Relaxed structures from a DFT study of In at the Σ5 (210)[001] symmetric tilt grain boundary in fcc Cu

They can include metastable forms and reference structures, such as a clean host or a free molecule. Learned potentials proposed many of the starting structures, and made any amorphous part.

A periodic cell (Cu179In), relaxed in r2SCAN with the first 30 atoms held:
180
Lattice="10.727 0 0 3.5757 7.9954 0 0 0 24.6857" pbc="T T T"
Cu 2.682 3.903 0
Cu 6.257 3.903 0
Cu 9.833 3.903 0
Cu 4.47 7.901 0
Cu 8.045 7.901 0
Cu 11.621 7.901 0
Cu 4.47 2.358 1.133
Cu 8.045 2.358 1.133
Cu 11.621 2.358 1.133
Cu 6.257 6.355 1.133
Cu 9.833 6.355 1.133
Cu 13.409 6.355 1.133
Cu 2.682 0.771 1.672
Cu 6.257 0.771 1.672
Cu 9.833 0.771 1.672
Cu 4.47 4.769 1.672
Cu 8.045 4.769 1.672
Cu 11.621 4.769 1.672
Cu 2.682 0.771 23.013
Cu 6.257 0.771 23.013
Cu 9.833 0.771 23.013
Cu 4.47 4.769 23.013
Cu 8.045 4.769 23.013
Cu 11.621 4.769 23.013
Cu 4.47 2.358 23.553
Cu 8.045 2.358 23.553
Cu 11.621 2.358 23.553
Cu 6.257 6.355 23.553
Cu 9.833 6.355 23.553
Cu 13.409 6.355 23.553
Cu 2.682 3.204 2.554
Cu 6.257 3.204 2.555
Cu 9.833 3.205 2.554
Cu 4.47 7.2 2.558
Cu 8.045 7.2 2.557
Cu 11.621 7.2 2.556
Cu 0.893 1.563 3.394
Cu 4.47 1.563 3.394
Cu 8.045 1.563 3.393
Cu 2.683 5.56 3.398
Cu 6.256 5.561 3.398
Cu 9.832 5.56 3.397
Cu 4.47 3.978 4.147
Cu 8.044 3.979 4.146
Cu 11.621 3.978 4.145
Cu 6.257 7.975 4.146
Cu 9.834 7.975 4.144
Cu 13.407 7.975 4.144
Cu 2.683 2.378 4.949
Cu 9.83 2.379 4.949
Cu 6.258 2.38 4.951
Cu 4.468 6.373 4.959
Cu 8.044 6.376 4.956
Cu 11.622 6.372 4.955
Cu 0.889 0.77 5.759
Cu 4.473 0.772 5.761
Cu 8.045 0.772 5.76
Cu 2.681 4.764 5.772
Cu 6.255 4.771 5.772
Cu 9.833 4.768 5.767
Cu 4.472 3.171 6.541
Cu 8.044 3.174 6.539
Cu 11.619 3.166 6.535
Cu 6.255 7.168 6.542
Cu 9.838 7.165 6.536
Cu 13.405 7.163 6.537
Cu 2.68 1.567 7.338
Cu 6.265 1.568 7.345
Cu 9.825 1.567 7.342
Cu 4.463 5.557 7.363
Cu 8.048 5.565 7.354
Cu 11.622 5.551 7.354
Cu 4.455 7.963 8.142
Cu 8.056 7.964 8.142
Cu 11.623 7.955 8.148
Cu 2.677 3.948 8.171
Cu 6.26 3.966 8.164
Cu 9.833 3.961 8.157
Cu 4.48 2.376 8.911
Cu 8.048 2.382 8.917
Cu 11.605 2.378 8.912
Cu 6.252 6.38 8.914
Cu 9.854 6.371 8.914
Cu 13.39 6.362 8.918
Cu 6.287 0.745 9.741
Cu 9.806 0.743 9.737
Cu 2.677 0.777 9.708
Cu 8.053 4.751 9.747
Cu 4.462 4.718 9.765
Cu 11.616 4.725 9.772
Cu 6.293 3.181 10.63
Cu 9.802 3.195 10.637
Cu 4.42 7.161 10.555
Cu 8.088 7.175 10.553
Cu 2.677 3.16 10.663
Cu 11.625 7.165 10.653
Cu 0.817 1.615 11.188
Cu 4.537 1.62 11.188
Cu 8.051 1.579 11.207
Cu 2.678 5.565 11.206
Cu 6.258 5.553 11.189
Cu 9.831 5.592 11.206
In 2.678 0.043 12.342
Cu 6.265 0.026 12.342
Cu 9.828 0.009 12.341
Cu 4.486 4.024 12.342
Cu 8.048 4.037 12.342
Cu 11.599 4.033 12.342
Cu 0.818 1.617 13.497
Cu 4.538 1.622 13.498
Cu 8.052 1.582 13.478
Cu 2.678 5.568 13.478
Cu 6.26 5.557 13.497
Cu 9.833 5.595 13.479
Cu 2.676 3.162 14.02
Cu 9.802 3.198 14.046
Cu 11.626 7.168 14.03
Cu 6.292 3.184 14.053
Cu 4.419 7.162 14.127
Cu 8.089 7.177 14.131
Cu 6.288 0.748 14.943
Cu 9.806 0.745 14.948
Cu 4.462 4.721 14.919
Cu 11.616 4.727 14.913
Cu 8.054 4.753 14.938
Cu 2.677 0.779 14.976
Cu 4.48 2.38 15.774
Cu 8.048 2.385 15.767
Cu 11.604 2.382 15.773
Cu 6.252 6.385 15.77
Cu 9.854 6.375 15.771
Cu 13.39 6.364 15.766
Cu 2.677 3.949 16.512
Cu 6.26 3.969 16.519
Cu 9.833 3.963 16.527
Cu 4.454 7.965 16.542
Cu 8.056 7.967 16.541
Cu 11.623 7.957 16.537
Cu 2.68 1.569 17.346
Cu 6.265 1.57 17.339
Cu 9.826 1.569 17.343
Cu 4.463 5.559 17.321
Cu 8.048 5.569 17.33
Cu 11.623 5.553 17.331
Cu 4.471 3.173 18.144
Cu 8.044 3.177 18.146
Cu 11.618 3.168 18.15
Cu 6.255 7.171 18.143
Cu 9.838 7.167 18.149
Cu 13.405 7.165 18.148
Cu 0.89 0.771 18.926
Cu 4.473 0.773 18.923
Cu 8.045 0.772 18.925
Cu 2.682 4.764 18.913
Cu 6.256 4.771 18.912
Cu 9.834 4.769 18.918
Cu 2.683 2.378 19.735
Cu 6.258 2.381 19.733
Cu 9.83 2.38 19.736
Cu 4.469 6.373 19.726
Cu 8.044 6.376 19.728
Cu 11.622 6.372 19.731
Cu 4.47 3.978 20.538
Cu 8.044 3.98 20.54
Cu 11.621 3.978 20.541
Cu 6.257 7.976 20.539
Cu 9.834 7.975 20.541
Cu 13.408 7.975 20.542
Cu 0.894 1.563 21.291
Cu 4.471 1.562 21.292
Cu 8.044 1.562 21.292
Cu 2.684 5.558 21.287
Cu 6.257 5.56 21.287
Cu 9.832 5.56 21.289
Cu 2.683 3.203 22.131
Cu 6.258 3.205 22.13
Cu 9.832 3.204 22.131
Cu 4.47 7.2 22.128
Cu 8.045 7.2 22.129
Cu 11.621 7.2 22.13

A periodic cell (Cu180In), relaxed in r2SCAN with the first 30 atoms held:
181
Lattice="10.727 0 0 3.5757 7.9954 0 0 0 24.6857" pbc="T T T"
Cu 2.682 3.903 0
Cu 6.257 3.903 0
Cu 9.833 3.903 0
Cu 4.47 7.901 0
Cu 8.045 7.901 0
Cu 11.621 7.901 0
Cu 4.47 2.358 1.133
Cu 8.045 2.358 1.133
Cu 11.621 2.358 1.133
Cu 6.257 6.355 1.133
Cu 9.833 6.355 1.133
Cu 13.409 6.355 1.133
Cu 2.682 0.771 1.672
Cu 6.257 0.771 1.672
Cu 9.833 0.771 1.672
Cu 4.47 4.769 1.672
Cu 8.045 4.769 1.672
Cu 11.621 4.769 1.672
Cu 2.682 0.771 23.013
Cu 6.257 0.771 23.013
Cu 9.833 0.771 23.013
Cu 4.47 4.769 23.013
Cu 8.045 4.769 23.013
Cu 11.621 4.769 23.013
Cu 4.47 2.358 23.553
Cu 8.045 2.358 23.553
Cu 11.621 2.358 23.553
Cu 6.257 6.355 23.553
Cu 9.833 6.355 23.553
Cu 13.409 6.355 23.553
Cu 2.682 3.204 2.547
Cu 6.259 3.204 2.546
Cu 9.832 3.204 2.546
Cu 4.471 7.199 2.548
Cu 11.62 7.197 2.547
Cu 8.045 7.197 2.554
Cu 0.892 1.561 3.384
Cu 4.471 1.562 3.381
Cu 8.045 1.557 3.382
Cu 2.682 5.554 3.387
Cu 6.261 5.555 3.394
Cu 9.828 5.555 3.392
Cu 4.475 3.971 4.137
Cu 8.045 3.973 4.139
Cu 11.615 3.974 4.134
Cu 6.256 7.97 4.13
Cu 9.834 7.968 4.132
Cu 13.408 7.968 4.127
Cu 2.678 2.375 4.932
Cu 6.266 2.372 4.932
Cu 9.827 2.375 4.932
Cu 4.471 6.364 4.937
Cu 11.619 6.366 4.936
Cu 8.045 6.364 4.957
Cu 0.886 0.764 5.734
Cu 4.471 0.768 5.722
Cu 8.05 0.764 5.739
Cu 2.681 4.753 5.742
Cu 6.264 4.752 5.768
Cu 9.825 4.761 5.765
Cu 4.479 3.148 6.521
Cu 8.049 3.165 6.535
Cu 11.607 3.163 6.517
Cu 6.249 7.149 6.51
Cu 9.84 7.157 6.519
Cu 13.409 7.153 6.507
Cu 2.667 1.551 7.3
Cu 6.271 1.563 7.314
Cu 9.833 1.564 7.319
Cu 4.464 5.531 7.318
Cu 11.629 5.551 7.322
Cu 8.039 5.544 7.379
Cu 2.681 3.923 8.104
Cu 4.459 7.939 8.1
Cu 8.036 7.963 8.054
Cu 11.642 7.959 8.115
Cu 6.258 3.933 8.18
Cu 9.83 3.961 8.166
Cu 4.454 2.335 8.891
Cu 8.061 2.382 8.913
Cu 11.619 2.358 8.888
Cu 6.204 6.339 8.884
Cu 13.43 6.347 8.879
Cu 9.859 6.363 8.888
Cu 2.628 0.737 9.683
Cu 9.871 0.74 9.699
Cu 6.273 0.763 9.675
Cu 4.414 4.674 9.709
Cu 11.676 4.714 9.693
Cu 8.035 4.724 9.838
Cu 7.996 7.215 10.34
Cu 11.706 7.159 10.516
Cu 2.646 3.149 10.597
Cu 9.892 3.143 10.604
Cu 4.431 7.163 10.585
Cu 6.235 3.107 10.651
Cu 0.906 1.544 11.204
Cu 4.374 1.569 11.181
Cu 8.135 1.554 11.174
Cu 6.083 5.504 11.169
Cu 9.988 5.504 11.162
Cu 2.689 5.554 11.2
In 6.282 0.04 12.342
Cu 8.095 3.746 12.344
Cu 4.389 3.933 12.342
Cu 11.681 3.955 12.343
Cu 8.017 6.091 12.34
Cu 6.221 7.94 12.34
Cu 13.439 7.972 12.342
Cu 0.907 1.544 13.482
Cu 4.375 1.569 13.504
Cu 8.135 1.553 13.512
Cu 6.085 5.506 13.516
Cu 9.985 5.506 13.526
Cu 2.691 5.555 13.486
Cu 6.234 3.108 14.034
Cu 2.647 3.15 14.086
Cu 9.891 3.143 14.081
Cu 4.432 7.163 14.097
Cu 11.706 7.158 14.167
Cu 7.995 7.212 14.343
Cu 8.035 4.725 14.849
Cu 2.629 0.737 15.001
Cu 9.872 0.74 14.986
Cu 6.273 0.763 15.009
Cu 4.415 4.674 14.976
Cu 11.676 4.715 14.992
Cu 4.454 2.336 15.794
Cu 8.061 2.383 15.773
Cu 11.62 2.36 15.797
Cu 6.204 6.34 15.802
Cu 13.431 6.349 15.805
Cu 9.858 6.365 15.798
Cu 6.258 3.933 16.505
Cu 9.83 3.962 16.518
Cu 2.681 3.923 16.58
Cu 4.459 7.939 16.584
Cu 8.035 7.963 16.63
Cu 11.642 7.96 16.568
Cu 8.038 5.544 17.308
Cu 2.668 1.551 17.384
Cu 6.27 1.562 17.37
Cu 9.834 1.565 17.365
Cu 4.465 5.531 17.367
Cu 11.63 5.553 17.362
Cu 8.049 3.166 18.15
Cu 4.478 3.149 18.165
Cu 11.607 3.164 18.168
Cu 6.249 7.149 18.176
Cu 9.84 7.159 18.167
Cu 13.41 7.154 18.179
Cu 8.05 0.764 18.945
Cu 2.682 4.753 18.944
Cu 6.264 4.75 18.917
Cu 9.825 4.761 18.919
Cu 0.887 0.763 18.951
Cu 4.471 0.767 18.963
Cu 4.471 6.362 19.75
Cu 8.046 6.364 19.729
Cu 11.619 6.366 19.749
Cu 2.678 2.374 19.753
Cu 6.266 2.371 19.752
Cu 9.827 2.374 19.752
Cu 4.475 3.97 20.549
Cu 8.046 3.972 20.546
Cu 11.615 3.974 20.552
Cu 6.256 7.969 20.556
Cu 9.835 7.969 20.554
Cu 13.408 7.968 20.559
Cu 0.892 1.56 21.302
Cu 4.471 1.561 21.305
Cu 8.047 1.557 21.304
Cu 2.682 5.553 21.299
Cu 6.262 5.553 21.292
Cu 9.829 5.554 21.293
Cu 2.682 3.203 22.138
Cu 6.26 3.203 22.138
Cu 9.831 3.204 22.139
Cu 4.471 7.198 22.138
Cu 8.046 7.197 22.132
Cu 11.62 7.197 22.138

A periodic cell (Cu179In), relaxed in r2SCAN with the first 30 atoms held:
180
Lattice="10.727 0 0 3.5757 7.9954 0 0 0 24.6857" pbc="T T T"
Cu 2.682 3.903 0
Cu 6.257 3.903 0
Cu 9.833 3.903 0
Cu 4.47 7.901 0
Cu 8.045 7.901 0
Cu 11.621 7.901 0
Cu 4.47 2.358 1.133
Cu 8.045 2.358 1.133
Cu 11.621 2.358 1.133
Cu 6.257 6.355 1.133
Cu 9.833 6.355 1.133
Cu 13.409 6.355 1.133
Cu 2.682 0.771 1.672
Cu 6.257 0.771 1.672
Cu 9.833 0.771 1.672
Cu 4.47 4.769 1.672
Cu 8.045 4.769 1.672
Cu 11.621 4.769 1.672
Cu 2.682 0.771 23.013
Cu 6.257 0.771 23.013
Cu 9.833 0.771 23.013
Cu 4.47 4.769 23.013
Cu 8.045 4.769 23.013
Cu 11.621 4.769 23.013
Cu 4.47 2.358 23.553
Cu 8.045 2.358 23.553
Cu 11.621 2.358 23.553
Cu 6.257 6.355 23.553
Cu 9.833 6.355 23.553
Cu 13.409 6.355 23.553
Cu 2.681 3.194 2.557
Cu 6.259 3.195 2.558
Cu 9.833 3.195 2.558
Cu 4.469 7.192 2.557
Cu 8.046 7.192 2.557
Cu 11.621 7.192 2.557
Cu 0.89 1.548 3.395
Cu 4.471 1.55 3.394
Cu 8.047 1.548 3.397
Cu 2.68 5.544 3.395
Cu 6.258 5.545 3.397
Cu 9.835 5.546 3.398
Cu 4.469 3.957 4.146
Cu 6.256 7.956 4.143
Cu 9.836 7.955 4.145
Cu 13.407 7.954 4.148
Cu 8.047 3.956 4.152
Cu 11.619 3.955 4.151
Cu 9.832 2.349 4.961
Cu 2.679 2.353 4.951
Cu 6.261 2.352 4.955
Cu 4.466 6.348 4.954
Cu 8.047 6.349 4.955
Cu 11.624 6.347 4.957
Cu 0.889 0.739 5.766
Cu 4.471 0.741 5.754
Cu 8.047 0.737 5.771
Cu 2.679 4.735 5.769
Cu 6.258 4.734 5.766
Cu 9.834 4.734 5.77
Cu 4.47 3.135 6.537
Cu 6.252 7.129 6.532
Cu 9.84 7.127 6.535
Cu 13.407 7.13 6.545
Cu 8.048 3.126 6.552
Cu 11.617 3.131 6.552
Cu 2.684 1.529 7.334
Cu 6.255 1.521 7.345
Cu 4.471 5.517 7.349
Cu 8.045 5.51 7.346
Cu 9.832 1.519 7.37
Cu 11.62 5.517 7.359
Cu 8.043 7.901 8.12
Cu 2.681 3.917 8.168
Cu 6.26 3.913 8.162
Cu 9.831 3.909 8.175
Cu 4.475 7.918 8.158
Cu 11.616 7.911 8.174
Cu 4.473 2.338 8.911
Cu 8.021 2.317 8.936
Cu 11.64 2.327 8.932
Cu 6.26 6.32 8.906
Cu 9.823 6.317 8.908
Cu 13.417 6.325 8.912
Cu 2.734 0.691 9.696
Cu 6.196 0.663 9.722
Cu 9.838 0.66 9.772
Cu 4.478 4.688 9.75
Cu 8.03 4.712 9.759
Cu 11.627 4.718 9.769
Cu 4.501 7.101 10.607
Cu 8.005 7.14 10.633
Cu 11.631 7.088 10.639
Cu 6.251 3.137 10.66
Cu 2.688 3.158 10.66
In 9.835 3.052 11.035
Cu 1.055 1.413 11.189
Cu 7.894 1.401 11.192
Cu 4.457 1.559 11.198
Cu 6.24 5.548 11.207
Cu 2.726 5.571 11.2
Cu 9.802 5.65 11.219
Cu 9.854 0.065 12.324
Cu 4.472 4.037 12.345
Cu 2.725 0.008 12.359
Cu 6.19 0.014 12.358
Cu 7.917 4.171 12.447
Cu 11.743 4.21 12.435
Cu 0.901 1.711 13.446
Cu 8.037 1.688 13.449
Cu 4.463 1.636 13.471
Cu 2.739 5.689 13.48
Cu 6.201 5.665 13.489
Cu 9.828 5.657 13.496
Cu 9.83 3.27 14.045
Cu 11.631 7.249 13.995
Cu 4.472 7.292 14.042
Cu 6.222 3.239 14.065
Cu 2.711 3.258 14.057
Cu 8.028 7.218 14.061
Cu 2.675 0.819 14.909
Cu 6.261 0.796 14.897
Cu 9.829 0.825 14.89
Cu 4.465 4.817 14.947
Cu 8.018 4.814 14.936
Cu 11.645 4.829 14.926
Cu 8.039 2.443 15.742
Cu 11.621 2.451 15.742
Cu 4.468 2.434 15.756
Cu 6.242 6.449 15.768
Cu 9.837 6.439 15.76
Cu 13.413 6.456 15.757
Cu 0.888 0.035 16.512
Cu 4.468 0.021 16.508
Cu 8.047 0.022 16.496
Cu 2.683 4.021 16.524
Cu 6.25 4.019 16.526
Cu 9.833 4.024 16.504
Cu 2.679 1.616 17.317
Cu 6.259 1.612 17.311
Cu 9.83 1.62 17.308
Cu 4.464 5.621 17.334
Cu 8.042 5.618 17.325
Cu 11.625 5.617 17.324
Cu 4.468 3.213 18.138
Cu 8.045 3.216 18.129
Cu 11.618 3.216 18.131
Cu 6.255 7.217 18.14
Cu 9.835 7.214 18.134
Cu 13.406 7.218 18.136
Cu 0.89 0.811 18.908
Cu 4.471 0.809 18.905
Cu 8.045 0.809 18.902
Cu 2.68 4.807 18.915
Cu 6.257 4.809 18.913
Cu 9.833 4.807 18.906
Cu 2.68 2.408 19.721
Cu 6.259 2.408 19.719
Cu 9.831 2.409 19.719
Cu 4.467 6.409 19.729
Cu 8.046 6.408 19.725
Cu 11.62 6.407 19.725
Cu 2.682 0.006 20.535
Cu 6.258 0.005 20.532
Cu 9.831 0.005 20.535
Cu 4.47 4.001 20.535
Cu 8.046 4.002 20.531
Cu 11.619 4.001 20.533
Cu 0.893 1.579 21.284
Cu 4.471 1.579 21.283
Cu 8.045 1.579 21.282
Cu 2.681 5.577 21.287
Cu 6.258 5.577 21.286
Cu 9.834 5.576 21.284
Cu 2.682 3.212 22.126
Cu 6.258 3.212 22.125
Cu 9.832 3.213 22.125
Cu 4.469 7.212 22.129
Cu 8.046 7.211 22.128
Cu 11.62 7.211 22.128

A periodic cell (Cu179In), relaxed in r2SCAN with the first 30 atoms held:
180
Lattice="10.727 0 0 3.5757 7.9954 0 0 0 24.6857" pbc="T T T"
Cu 2.682 3.903 0
Cu 6.257 3.903 0
Cu 9.833 3.903 0
Cu 4.47 7.901 0
Cu 8.045 7.901 0
Cu 11.621 7.901 0
Cu 4.47 2.358 1.133
Cu 8.045 2.358 1.133
Cu 11.621 2.358 1.133
Cu 6.257 6.355 1.133
Cu 9.833 6.355 1.133
Cu 13.409 6.355 1.133
Cu 2.682 0.771 1.672
Cu 6.257 0.771 1.672
Cu 9.833 0.771 1.672
Cu 4.47 4.769 1.672
Cu 8.045 4.769 1.672
Cu 11.621 4.769 1.672
Cu 2.682 0.771 23.013
Cu 6.257 0.771 23.013
Cu 9.833 0.771 23.013
Cu 4.47 4.769 23.013
Cu 8.045 4.769 23.013
Cu 11.621 4.769 23.013
Cu 4.47 2.358 23.553
Cu 8.045 2.358 23.553
Cu 11.621 2.358 23.553
Cu 6.257 6.355 23.553
Cu 9.833 6.355 23.553
Cu 13.409 6.355 23.553
Cu 2.683 3.208 2.554
Cu 6.258 3.208 2.554
Cu 9.833 3.208 2.554
Cu 4.469 7.207 2.556
Cu 8.045 7.206 2.555
Cu 11.622 7.204 2.557
Cu 0.893 1.569 3.398
Cu 4.471 1.569 3.395
Cu 8.045 1.569 3.395
Cu 2.683 5.568 3.395
Cu 6.255 5.569 3.395
Cu 9.833 5.568 3.395
Cu 4.471 3.989 4.143
Cu 8.043 3.988 4.142
Cu 11.621 3.988 4.141
Cu 6.257 7.986 4.148
Cu 9.835 7.983 4.146
Cu 13.407 7.984 4.151
Cu 2.685 2.391 4.951
Cu 6.258 2.39 4.951
Cu 9.829 2.389 4.952
Cu 4.468 6.392 4.956
Cu 8.044 6.389 4.951
Cu 11.622 6.384 4.957
Cu 0.89 0.787 5.771
Cu 4.475 0.785 5.764
Cu 8.041 0.782 5.767
Cu 2.684 4.786 5.764
Cu 6.257 4.788 5.762
Cu 9.829 4.783 5.759
Cu 4.477 3.189 6.536
Cu 8.038 3.187 6.534
Cu 11.619 3.19 6.526
Cu 6.26 7.191 6.543
Cu 9.835 7.177 6.539
Cu 13.403 7.182 6.55
Cu 2.691 1.59 7.344
Cu 9.818 1.585 7.349
Cu 4.475 5.588 7.35
Cu 8.042 5.587 7.343
Cu 6.261 1.581 7.353
Cu 11.617 5.573 7.359
Cu 2.694 3.993 8.146
Cu 9.816 3.992 8.143
Cu 6.261 3.988 8.151
Cu 4.466 7.985 8.16
Cu 8.062 7.982 8.154
Cu 11.605 7.969 8.166
Cu 4.495 2.407 8.917
Cu 8.025 2.401 8.92
Cu 11.615 2.426 8.875
Cu 6.265 6.413 8.919
Cu 9.827 6.396 8.928
Cu 13.405 6.39 8.925
Cu 9.796 0.749 9.734
Cu 2.716 0.778 9.72
Cu 4.509 4.791 9.746
Cu 8.012 4.798 9.741
Cu 6.256 0.764 9.779
Cu 11.613 4.778 9.774
Cu 2.774 3.292 10.578
Cu 9.735 3.287 10.579
Cu 4.492 7.173 10.619
Cu 8.031 7.221 10.639
Cu 6.263 3.201 10.653
Cu 11.611 7.189 10.664
Cu 4.461 1.625 11.216
Cu 8.051 1.605 11.215
Cu 2.707 5.64 11.216
Cu 6.271 5.61 11.222
Cu 9.79 5.648 11.217
In 0.893 1.71 11.351
Cu 6.242 0.048 12.349
Cu 4.482 4.044 12.353
Cu 8.039 4.021 12.352
Cu 11.61 4.216 12.356
Cu 6.316 7.944 12.408
Cu 13.36 7.947 12.406
Cu 4.466 1.568 13.492
Cu 8.043 1.552 13.49
Cu 6.279 5.544 13.496
Cu 2.686 5.555 13.497
Cu 9.802 5.553 13.491
Cu 0.891 1.458 13.724
Cu 2.658 3.143 14.034
Cu 6.261 3.14 14.029
Cu 9.846 3.136 14.037
Cu 11.589 7.126 14.037
Cu 4.481 7.089 14.078
Cu 8.061 7.147 14.064
Cu 6.256 0.717 14.932
Cu 4.472 4.692 14.922
Cu 8.048 4.697 14.933
Cu 11.61 4.713 14.932
Cu 2.738 0.701 14.987
Cu 9.771 0.687 14.979
Cu 4.477 2.354 15.771
Cu 8.038 2.351 15.768
Cu 6.268 6.341 15.773
Cu 9.827 6.344 15.771
Cu 13.398 6.339 15.772
Cu 11.616 2.384 15.852
Cu 2.688 3.94 16.525
Cu 6.258 3.935 16.521
Cu 9.822 3.937 16.533
Cu 4.468 7.944 16.513
Cu 8.066 7.928 16.549
Cu 11.596 7.921 16.542
Cu 6.258 1.544 17.34
Cu 4.472 5.544 17.325
Cu 8.044 5.536 17.337
Cu 11.617 5.531 17.336
Cu 2.694 1.548 17.354
Cu 9.817 1.543 17.351
Cu 4.474 3.155 18.148
Cu 13.408 7.148 18.14
Cu 6.256 7.152 18.142
Cu 8.038 3.15 18.15
Cu 11.62 3.16 18.178
Cu 9.832 7.14 18.159
Cu 0.892 0.756 18.917
Cu 4.474 0.754 18.929
Cu 8.04 0.75 18.927
Cu 9.828 4.749 18.926
Cu 2.687 4.754 18.919
Cu 6.255 4.754 18.918
Cu 2.686 2.366 19.74
Cu 6.256 2.365 19.737
Cu 9.828 2.364 19.74
Cu 4.47 6.364 19.726
Cu 8.04 6.361 19.734
Cu 11.624 6.357 19.733
Cu 4.472 3.968 20.541
Cu 8.041 3.967 20.543
Cu 6.256 7.967 20.538
Cu 9.833 7.963 20.546
Cu 13.409 7.964 20.538
Cu 11.622 3.971 20.551
Cu 0.894 1.555 21.29
Cu 4.471 1.554 21.294
Cu 8.044 1.552 21.294
Cu 2.687 5.552 21.291
Cu 6.255 5.553 21.291
Cu 9.831 5.552 21.291
Cu 2.683 3.2 22.132
Cu 6.257 3.2 22.132
Cu 9.832 3.199 22.132
Cu 4.47 7.197 22.128
Cu 8.043 7.196 22.131
Cu 11.622 7.194 22.13

A periodic cell (Cu179In), relaxed in r2SCAN with the first 30 atoms held:
180
Lattice="10.727 0 0 3.5757 7.9954 0 0 0 24.6857" pbc="T T T"
Cu 2.682 3.903 0
Cu 6.257 3.903 0
Cu 9.833 3.903 0
Cu 4.47 7.901 0
Cu 8.045 7.901 0
Cu 11.621 7.901 0
Cu 4.47 2.358 1.133
Cu 8.045 2.358 1.133
Cu 11.621 2.358 1.133
Cu 6.257 6.355 1.133
Cu 9.833 6.355 1.133
Cu 13.409 6.355 1.133
Cu 2.682 0.771 1.672
Cu 6.257 0.771 1.672
Cu 9.833 0.771 1.672
Cu 4.47 4.769 1.672
Cu 8.045 4.769 1.672
Cu 11.621 4.769 1.672
Cu 2.682 0.771 23.013
Cu 6.257 0.771 23.013
Cu 9.833 0.771 23.013
Cu 4.47 4.769 23.013
Cu 8.045 4.769 23.013
Cu 11.621 4.769 23.013
Cu 4.47 2.358 23.553
Cu 8.045 2.358 23.553
Cu 11.621 2.358 23.553
Cu 6.257 6.355 23.553
Cu 9.833 6.355 23.553
Cu 13.409 6.355 23.553
Cu 2.683 3.202 2.554
Cu 6.257 3.204 2.555
Cu 9.833 3.203 2.554
Cu 4.469 7.198 2.56
Cu 8.045 7.199 2.558
Cu 11.622 7.199 2.556
Cu 0.892 1.558 3.394
Cu 4.471 1.56 3.395
Cu 8.045 1.562 3.393
Cu 2.683 5.556 3.398
Cu 6.254 5.56 3.399
Cu 9.834 5.558 3.395
Cu 4.469 3.974 4.149
Cu 8.044 3.979 4.144
Cu 11.621 3.971 4.144
Cu 9.837 7.971 4.144
Cu 13.406 7.97 4.145
Cu 6.255 7.97 4.151
Cu 2.681 2.371 4.947
Cu 6.259 2.377 4.949
Cu 9.83 2.375 4.949
Cu 4.463 6.368 4.964
Cu 8.047 6.372 4.956
Cu 11.624 6.364 4.953
Cu 0.882 0.766 5.763
Cu 4.477 0.764 5.761
Cu 8.046 0.767 5.759
Cu 2.676 4.751 5.774
Cu 6.254 4.767 5.77
Cu 9.838 4.762 5.76
Cu 4.472 3.161 6.542
Cu 8.047 3.169 6.533
Cu 11.615 3.162 6.544
Cu 6.252 7.161 6.544
Cu 9.851 7.157 6.537
Cu 13.394 7.153 6.542
Cu 2.681 1.57 7.324
Cu 6.27 1.567 7.346
Cu 9.818 1.565 7.348
Cu 8.06 5.561 7.344
Cu 4.447 5.538 7.364
Cu 11.623 5.551 7.363
Cu 4.416 7.933 8.14
Cu 8.094 7.94 8.136
Cu 2.678 3.945 8.192
Cu 6.273 3.968 8.156
Cu 9.821 3.978 8.154
Cu 11.623 7.963 8.16
Cu 4.526 2.426 8.932
Cu 8.047 2.4 8.924
Cu 11.56 2.401 8.927
Cu 6.248 6.317 8.89
Cu 9.854 6.387 8.941
Cu 13.391 6.368 8.946
Cu 9.803 0.75 9.767
Cu 6.279 0.772 9.757
Cu 11.614 4.731 9.763
Cu 4.453 4.767 9.807
Cu 8.067 4.809 9.766
In 2.689 0.728 9.868
Cu 9.776 3.225 10.628
Cu 6.319 3.281 10.634
Cu 11.609 7.211 10.65
Cu 2.679 3.224 10.761
Cu 4.361 7.158 10.788
Cu 8.168 7.181 10.789
Cu 8.031 1.627 11.224
Cu 2.602 5.594 11.236
Cu 9.895 5.582 11.234
Cu 6.273 5.675 11.212
Cu 4.633 1.706 11.275
Cu 11.472 1.67 11.275
Cu 6.313 0.062 12.397
Cu 9.772 0.057 12.39
Cu 11.591 4.034 12.379
Cu 4.492 4.101 12.355
Cu 8.054 4.082 12.356
Cu 2.683 0.034 12.469
Cu 0.895 1.583 13.527
Cu 4.466 1.586 13.523
Cu 8.046 1.612 13.499
Cu 2.673 5.592 13.498
Cu 6.263 5.6 13.488
Cu 9.836 5.599 13.5
Cu 2.685 3.183 14.023
Cu 6.254 3.19 14.027
Cu 9.831 3.185 14.046
Cu 4.453 7.174 14.044
Cu 8.061 7.181 14.051
Cu 11.62 7.183 14.07
Cu 6.266 0.76 14.941
Cu 9.824 0.755 14.941
Cu 4.47 4.749 14.921
Cu 8.045 4.748 14.924
Cu 11.62 4.745 14.93
Cu 2.681 0.753 14.955
Cu 4.47 2.395 15.775
Cu 8.043 2.395 15.771
Cu 11.62 2.394 15.778
Cu 6.257 6.387 15.762
Cu 9.833 6.388 15.772
Cu 13.407 6.386 15.769
Cu 2.683 3.97 16.515
Cu 6.257 3.972 16.515
Cu 9.831 3.972 16.521
Cu 4.465 7.969 16.522
Cu 8.049 7.97 16.524
Cu 11.62 7.969 16.532
Cu 2.682 1.576 17.338
Cu 6.258 1.576 17.335
Cu 9.831 1.576 17.335
Cu 4.47 5.57 17.326
Cu 8.043 5.571 17.327
Cu 11.621 5.57 17.33
Cu 4.47 3.181 18.145
Cu 8.044 3.18 18.144
Cu 11.621 3.18 18.147
Cu 6.257 7.177 18.139
Cu 9.833 7.176 18.146
Cu 13.409 7.175 18.145
Cu 0.893 0.778 18.917
Cu 4.47 0.777 18.917
Cu 8.045 0.778 18.92
Cu 2.683 4.775 18.914
Cu 6.258 4.775 18.914
Cu 9.832 4.775 18.915
Cu 2.683 2.384 19.732
Cu 6.257 2.383 19.731
Cu 9.832 2.384 19.731
Cu 4.471 6.38 19.727
Cu 8.044 6.38 19.728
Cu 11.621 6.379 19.73
Cu 4.47 3.983 20.539
Cu 8.045 3.982 20.539
Cu 11.621 3.983 20.539
Cu 6.257 7.98 20.537
Cu 9.833 7.979 20.539
Cu 13.409 7.979 20.539
Cu 0.895 1.565 21.289
Cu 4.47 1.564 21.289
Cu 8.046 1.564 21.29
Cu 2.683 5.562 21.288
Cu 6.258 5.562 21.287
Cu 9.833 5.562 21.288
Cu 2.682 3.206 22.13
Cu 6.258 3.205 22.129
Cu 9.833 3.205 22.13
Cu 4.47 7.203 22.129
Cu 8.045 7.202 22.129
Cu 11.621 7.202 22.129
